Relaxed structures from a DFT study of the etch step (*Ge)GeH3 + H(g) → *Ge• + GeH4(g) (H• breaking the last Ge-Ge back bond; once the site has reacted with 2 H2) on Ge(100)-(2×1), with one H on each dimer atom

They can include metastable forms, forms that only their symmetry keeps from distorting, and reference structures, such as a clean host or a free molecule. Many lattices were held, and may come from another functional. Learned potentials proposed many of the starting structures, and made any amorphous part.

A slab (56 Ge and 26 H atoms), relaxed in r2SCAN+rVV10 with the first 32 atoms held:
82
Lattice="11.3135 0 0 0 11.3135 0 0 0 22.5" pbc="T T F"
H 3.677 0.849 6.007
H 9.331 0.846 6
H 4.808 1.98 6.007
H 10.467 1.982 6
H 0.846 3.674 6
H 6.505 3.677 6.007
H 1.982 4.811 6
H 7.637 4.808 6.007
H 3.674 6.503 6
H 9.334 6.505 6.007
H 4.811 7.639 6
H 10.465 7.637 6.007
H 0.849 9.334 6.007
H 6.503 9.331 6
H 1.98 10.465 6.007
H 7.639 10.467 6
Ge 2.828 0 6.937
Ge 8.485 0 6.937
Ge 0 2.828 6.937
Ge 5.657 2.828 6.937
Ge 2.828 5.657 6.937
Ge 8.485 5.657 6.937
Ge 0 8.485 6.937
Ge 5.657 8.485 6.937
Ge 1.414 1.414 8.352
Ge 7.071 1.414 8.352
Ge 4.243 4.243 8.352
Ge 9.899 4.243 8.352
Ge 1.414 7.071 8.352
Ge 7.071 7.071 8.352
Ge 4.243 9.899 8.352
Ge 9.899 9.899 8.352
Ge 5.671 -0.001 9.763
Ge 11.291 0.023 9.762
Ge 2.827 2.843 9.762
Ge 8.514 2.8 9.763
Ge 0.002 5.643 9.763
Ge 5.629 5.685 9.763
Ge 2.851 8.463 9.76
Ge 8.47 8.489 9.762
Ge 4.271 1.444 11.142
Ge 7.073 4.244 11.081
Ge 9.874 7.047 11.141
Ge 1.415 9.9 11.089
Ge 1.416 4.244 11.212
Ge 7.072 9.903 11.214
Ge 9.906 1.412 11.268
Ge 4.239 7.078 11.267
Ge 2.832 0.005 12.461
Ge 5.707 2.878 12.526
Ge 8.44 5.613 12.523
Ge 11.311 8.486 12.462
Ge 0.036 2.843 12.692
Ge 2.799 5.644 12.689
Ge 5.67 8.521 12.69
Ge 8.474 11.285 12.693
Ge 1.502 1.342 14.017
Ge 7.027 1.46 14.026
Ge 4.289 4.199 14.023
Ge 9.864 4.298 14.02
Ge 7.126 7.038 14.019
Ge 1.335 7.15 14.011
Ge 9.98 9.823 14.015
Ge 4.169 9.988 14.015
Ge 5.135 0.535 15.286
Ge 3.365 2.308 15.285
Ge 10.789 6.187 15.283
Ge 9.018 7.96 15.284
Ge 2.303 9.016 15.273
Ge 0.534 10.788 15.275
Ge 8.581 2.747 15.39
Ge 5.572 5.757 15.387
H 9.584 1.742 15.987
H 4.565 6.76 15.979
H 7.885 3.441 16.567
H 6.263 5.063 16.567
H 5.506 0.151 16.738
H 2.982 2.68 16.737
H 11.168 5.813 16.735
H 8.642 8.338 16.736
H 2.677 8.638 16.725
H 0.157 11.162 16.727

A slab (56 Ge and 26 H atoms), relaxed in r2SCAN+rVV10 with the first 32 atoms held:
82
Lattice="11.3135 0 0 0 11.3135 0 0 0 25" pbc="T T F"
H 3.677 0.849 6.007
H 9.331 0.846 6
H 4.808 1.98 6.007
H 10.467 1.982 6
H 0.846 3.674 6
H 6.505 3.677 6.007
H 1.982 4.811 6
H 7.637 4.808 6.007
H 3.674 6.503 6
H 9.334 6.505 6.007
H 4.811 7.639 6
H 10.465 7.637 6.007
H 0.849 9.334 6.007
H 6.503 9.331 6
H 1.98 10.465 6.007
H 7.639 10.467 6
Ge 2.828 0 6.937
Ge 8.485 0 6.937
Ge 0 2.828 6.937
Ge 5.657 2.828 6.937
Ge 2.828 5.657 6.937
Ge 8.485 5.657 6.937
Ge 0 8.485 6.937
Ge 5.657 8.485 6.937
Ge 1.414 1.414 8.352
Ge 7.071 1.414 8.352
Ge 4.243 4.243 8.352
Ge 9.899 4.243 8.352
Ge 1.414 7.071 8.352
Ge 7.071 7.071 8.352
Ge 4.243 9.899 8.352
Ge 9.899 9.899 8.352
Ge 11.293 0.02 9.76
Ge 2.826 2.844 9.765
Ge 8.516 2.798 9.763
Ge 0.003 5.641 9.764
Ge 5.631 5.682 9.762
Ge 2.854 8.459 9.761
Ge 8.469 8.488 9.765
Ge 5.671 11.311 9.763
Ge 4.27 1.441 11.142
Ge 7.071 4.238 11.083
Ge 9.869 7.04 11.141
Ge 1.416 9.897 11.088
Ge 1.413 4.241 11.216
Ge 7.069 9.898 11.215
Ge 9.905 1.407 11.266
Ge 4.24 7.07 11.266
Ge 2.829 0.004 12.459
Ge 5.701 2.873 12.528
Ge 8.435 5.608 12.526
Ge 11.308 8.482 12.456
Ge 0.031 2.839 12.692
Ge 2.796 5.642 12.692
Ge 5.668 8.515 12.691
Ge 8.47 11.28 12.689
Ge 1.496 1.336 14.016
Ge 7.02 1.451 14.024
Ge 4.279 4.189 14.023
Ge 9.858 4.291 14.022
Ge 7.114 7.027 14.021
Ge 1.328 7.148 14.01
Ge 9.971 9.814 14.009
Ge 4.161 9.979 14.01
Ge 5.128 0.525 15.282
Ge 3.358 2.299 15.284
Ge 10.78 6.184 15.279
Ge 9.005 7.952 15.276
Ge 2.296 9.013 15.271
Ge 0.524 10.781 15.269
Ge 8.577 2.734 15.392
Ge 5.559 5.745 15.386
H 9.586 1.726 15.99
H 4.554 6.753 15.977
H 7.88 3.432 16.575
H 6.251 5.057 16.568
H 5.499 0.145 16.734
H 2.978 2.671 16.736
H 11.161 5.817 16.732
H 8.634 8.335 16.729
H 2.672 8.639 16.723
H 0.149 11.156 16.722

A slab (56 Ge and 28 H atoms), relaxed in r2SCAN+rVV10 with the first 32 atoms held:
84
Lattice="11.3135 0 0 0 11.3135 0 0 0 25" pbc="T T F"
H 3.677 0.849 6.007
H 9.331 0.846 6
H 4.808 1.98 6.007
H 10.467 1.982 6
H 0.846 3.674 6
H 6.505 3.677 6.007
H 1.982 4.811 6
H 7.637 4.808 6.007
H 3.674 6.503 6
H 9.334 6.505 6.007
H 4.811 7.639 6
H 10.465 7.637 6.007
H 0.849 9.334 6.007
H 6.503 9.331 6
H 1.98 10.465 6.007
H 7.639 10.467 6
Ge 2.828 0 6.937
Ge 8.485 0 6.937
Ge 0 2.828 6.937
Ge 5.657 2.828 6.937
Ge 2.828 5.657 6.937
Ge 8.485 5.657 6.937
Ge 0 8.485 6.937
Ge 5.657 8.485 6.937
Ge 1.414 1.414 8.352
Ge 7.071 1.414 8.352
Ge 4.243 4.243 8.352
Ge 9.899 4.243 8.352
Ge 1.414 7.071 8.352
Ge 7.071 7.071 8.352
Ge 4.243 9.899 8.352
Ge 9.899 9.899 8.352
Ge 0.017 5.636 9.742
Ge 5.665 0.013 9.784
Ge 11.291 0.02 9.759
Ge 2.829 2.842 9.77
Ge 8.504 2.797 9.765
Ge 5.632 5.679 9.763
Ge 2.857 8.451 9.76
Ge 8.462 8.501 9.761
Ge 7.076 4.251 11.094
Ge 9.913 7.064 11.087
Ge 1.427 9.899 11.076
Ge 4.284 1.485 11.185
Ge 1.4 4.231 11.209
Ge 7.052 9.89 11.235
Ge 9.889 1.4 11.262
Ge 4.231 7.048 11.271
Ge 8.522 5.621 12.45
Ge 0.004 8.492 12.446
Ge 2.849 11.301 12.448
Ge 5.712 2.943 12.611
Ge 0.02 2.82 12.685
Ge 2.772 5.623 12.694
Ge 5.657 8.479 12.707
Ge 8.456 11.284 12.703
Ge 7.235 7.035 13.933
Ge 1.46 1.279 13.978
Ge 9.865 4.291 14.006
Ge 1.325 7.147 13.999
Ge 9.965 9.803 14.003
Ge 4.162 9.96 14.02
Ge 7.018 1.461 14.056
Ge 4.179 4.189 14.12
H 6.493 5.982 14.782
Ge 5.112 0.511 15.285
Ge 3.287 2.221 15.26
Ge 10.799 6.172 15.277
Ge 9.039 7.944 15.279
Ge 2.28 9.009 15.271
Ge 0.501 10.763 15.26
Ge 8.467 2.872 15.412
H 4.619 7.066 15.815
Ge 4.49 5.57 16.112
H 9.392 1.991 16.281
H 7.623 3.737 16.369
H 5.471 0.133 16.741
H 2.902 2.573 16.717
H 11.192 5.796 16.725
H 8.611 8.323 16.716
H 2.637 8.633 16.727
H 0.127 11.168 16.705
H 3.16 5.363 16.856
H 5.633 5.127 17.025

A slab (56 Ge and 29 H atoms, net moment 1 μB), relaxed in r2SCAN+rVV10 with the first 32 atoms held:
85
Lattice="11.3135 0 0 0 11.3135 0 0 0 25" pbc="T T F"
H 3.677 0.849 6.007
H 9.331 0.846 6
H 4.808 1.98 6.007
H 10.467 1.982 6
H 0.846 3.674 6
H 6.505 3.677 6.007
H 1.982 4.811 6
H 7.637 4.808 6.007
H 3.674 6.503 6
H 9.334 6.505 6.007
H 4.811 7.639 6
H 10.465 7.637 6.007
H 0.849 9.334 6.007
H 6.503 9.331 6
H 1.98 10.465 6.007
H 7.639 10.467 6
Ge 2.828 0 6.937
Ge 8.485 0 6.937
Ge 0 2.828 6.937
Ge 5.657 2.828 6.937
Ge 2.828 5.657 6.937
Ge 8.485 5.657 6.937
Ge 0 8.485 6.937
Ge 5.657 8.485 6.937
Ge 1.414 1.414 8.352
Ge 7.071 1.414 8.352
Ge 4.243 4.243 8.352
Ge 9.899 4.243 8.352
Ge 1.414 7.071 8.352
Ge 7.071 7.071 8.352
Ge 4.243 9.899 8.352
Ge 9.899 9.899 8.352
Ge 11.293 0.022 9.761
Ge 2.823 2.847 9.77
Ge 8.513 2.799 9.763
Ge 0.011 5.64 9.76
Ge 5.633 5.681 9.764
Ge 2.853 8.46 9.762
Ge 8.465 8.495 9.765
Ge 5.674 11.306 9.765
Ge 4.267 1.44 11.135
Ge 7.071 4.237 11.085
Ge 9.882 7.049 11.121
Ge 1.417 9.9 11.091
Ge 1.418 4.244 11.234
Ge 7.065 9.897 11.232
Ge 9.903 1.408 11.267
Ge 4.236 7.069 11.267
Ge 2.835 0.004 12.463
Ge 5.689 2.883 12.531
Ge 8.462 5.615 12.496
Ge 11.31 8.484 12.456
Ge 0.027 2.839 12.703
Ge 2.818 5.65 12.726
Ge 5.655 8.506 12.703
Ge 8.471 11.287 12.701
Ge 1.499 1.34 14.013
Ge 7.014 1.461 14.02
Ge 9.851 4.298 14.022
Ge 7.153 7.034 13.987
Ge 1.329 7.154 14.015
Ge 9.967 9.809 14.01
Ge 4.162 9.981 14.024
Ge 4.313 4.203 14.063
H 6.271 6.074 14.837
Ge 5.136 0.523 15.289
Ge 3.373 2.297 15.292
Ge 10.784 6.185 15.283
Ge 9.011 7.95 15.289
Ge 2.278 9.029 15.274
Ge 0.511 10.792 15.268
Ge 8.404 2.905 15.401
H 7.501 3.803 16.274
H 9.273 2.055 16.355
H 3.982 6.129 16.612
H 5.521 0.136 16.737
H 2.965 2.629 16.747
H 11.167 5.811 16.735
H 5.454 8.131 16.67
H 8.626 8.338 16.735
H 2.628 8.67 16.737
H 0.13 11.163 16.721
Ge 5.024 6.882 17.434
H 6.236 5.985 17.659
H 4.422 7.289 18.774

A slab (56 Ge and 29 H atoms, net moment 1 μB), relaxed in r2SCAN+rVV10 with the first 32 atoms held:
85
Lattice="11.3135 0 0 0 11.3135 0 0 0 25" pbc="T T F"
H 3.677 0.849 6.007
H 9.331 0.846 6
H 4.808 1.98 6.007
H 10.467 1.982 6
H 0.846 3.674 6
H 6.505 3.677 6.007
H 1.982 4.811 6
H 7.637 4.808 6.007
H 3.674 6.503 6
H 9.334 6.505 6.007
H 4.811 7.639 6
H 10.465 7.637 6.007
H 0.849 9.334 6.007
H 6.503 9.331 6
H 1.98 10.465 6.007
H 7.639 10.467 6
Ge 2.828 0 6.937
Ge 8.485 0 6.937
Ge 0 2.828 6.937
Ge 5.657 2.828 6.937
Ge 2.828 5.657 6.937
Ge 8.485 5.657 6.937
Ge 0 8.485 6.937
Ge 5.657 8.485 6.937
Ge 1.414 1.414 8.352
Ge 7.071 1.414 8.352
Ge 4.243 4.243 8.352
Ge 9.899 4.243 8.352
Ge 1.414 7.071 8.352
Ge 7.071 7.071 8.352
Ge 4.243 9.899 8.352
Ge 9.899 9.899 8.352
Ge 0.013 5.64 9.743
Ge 5.661 0.015 9.786
Ge 11.29 0.022 9.759
Ge 2.829 2.842 9.769
Ge 8.505 2.797 9.765
Ge 5.632 5.679 9.761
Ge 2.857 8.452 9.76
Ge 8.462 8.501 9.762
Ge 7.079 4.254 11.093
Ge 9.912 7.067 11.095
Ge 1.426 9.9 11.076
Ge 4.281 1.487 11.19
Ge 1.396 4.233 11.202
Ge 7.048 9.891 11.232
Ge 9.889 1.4 11.263
Ge 4.231 7.047 11.268
Ge 8.517 5.623 12.455
Ge 0.002 8.508 12.455
Ge 2.832 11.305 12.453
Ge 5.715 2.946 12.608
Ge 0.019 2.826 12.683
Ge 2.767 5.626 12.683
Ge 5.654 8.478 12.704
Ge 8.452 11.285 12.699
Ge 7.225 7.035 13.939
Ge 1.447 1.284 13.985
Ge 9.865 4.294 14.006
Ge 1.339 7.157 13.999
Ge 9.953 9.811 14.011
Ge 4.156 9.949 14.014
Ge 7.019 1.464 14.052
Ge 4.169 4.186 14.107
H 6.473 5.989 14.788
Ge 5.11 0.509 15.266
Ge 3.286 2.218 15.253
Ge 10.804 6.179 15.265
Ge 9.035 7.943 15.279
Ge 2.291 9.002 15.314
Ge 0.49 10.768 15.267
Ge 8.464 2.876 15.41
H 4.566 7.067 15.837
Ge 4.444 5.563 16.107
H 9.384 1.997 16.286
H 7.612 3.743 16.36
H 5.466 0.132 16.724
H 2.913 2.572 16.713
H 11.197 5.805 16.713
H 8.614 8.316 16.719
H 0.101 11.191 16.702
H 3.101 5.338 16.824
H 5.571 5.111 17.037
H 3.797 8.118 18.51
H 4.217 7.779 19.023

A slab (55 Ge and 25 H atoms, net moment 1 μB), relaxed in r2SCAN+rVV10 with the first 32 atoms held:
80
Lattice="11.3135 0 0 0 11.3135 0 0 0 25" pbc="T T F"
H 3.677 0.849 6.007
H 9.331 0.846 6
H 4.808 1.98 6.007
H 10.467 1.982 6
H 0.846 3.674 6
H 6.505 3.677 6.007
H 1.982 4.811 6
H 7.637 4.808 6.007
H 3.674 6.503 6
H 9.334 6.505 6.007
H 4.811 7.639 6
H 10.465 7.637 6.007
H 0.849 9.334 6.007
H 6.503 9.331 6
H 1.98 10.465 6.007
H 7.639 10.467 6
Ge 2.828 0 6.937
Ge 8.485 0 6.937
Ge 0 2.828 6.937
Ge 5.657 2.828 6.937
Ge 2.828 5.657 6.937
Ge 8.485 5.657 6.937
Ge 0 8.485 6.937
Ge 5.657 8.485 6.937
Ge 1.414 1.414 8.352
Ge 7.071 1.414 8.352
Ge 4.243 4.243 8.352
Ge 9.899 4.243 8.352
Ge 1.414 7.071 8.352
Ge 7.071 7.071 8.352
Ge 4.243 9.899 8.352
Ge 9.899 9.899 8.352
Ge 11.293 0.022 9.76
Ge 2.822 2.848 9.768
Ge 8.514 2.799 9.763
Ge 0.007 5.641 9.764
Ge 5.632 5.682 9.762
Ge 2.854 8.46 9.76
Ge 8.468 8.492 9.766
Ge 5.675 11.307 9.765
Ge 4.266 1.44 11.133
Ge 7.07 4.237 11.083
Ge 9.875 7.045 11.132
Ge 1.416 9.898 11.086
Ge 1.418 4.243 11.232
Ge 7.07 9.897 11.227
Ge 9.907 1.409 11.265
Ge 4.242 7.073 11.263
Ge 2.83 0.006 12.457
Ge 5.692 2.88 12.529
Ge 8.447 5.612 12.511
Ge 11.311 8.483 12.454
Ge 0.029 2.838 12.704
Ge 2.82 5.652 12.715
Ge 5.663 8.51 12.699
Ge 8.48 11.285 12.698
Ge 1.502 1.338 14.015
Ge 7.02 1.456 14.017
Ge 9.851 4.294 14.024
Ge 7.146 7.042 14.005
Ge 1.331 7.151 14.008
Ge 9.98 9.813 14.013
Ge 4.164 9.984 14.009
Ge 4.306 4.199 14.05
H 6.251 6.129 14.894
Ge 5.137 0.522 15.28
Ge 3.377 2.297 15.29
Ge 10.79 6.181 15.278
Ge 9.023 7.952 15.286
Ge 2.3 9.013 15.269
Ge 0.531 10.782 15.275
Ge 8.42 2.886 15.403
H 9.295 2.019 16.334
H 7.527 3.773 16.298
H 5.517 0.13 16.728
H 2.964 2.629 16.743
H 11.175 5.809 16.729
H 8.645 8.338 16.735
H 2.682 8.63 16.718
H 0.149 11.155 16.727
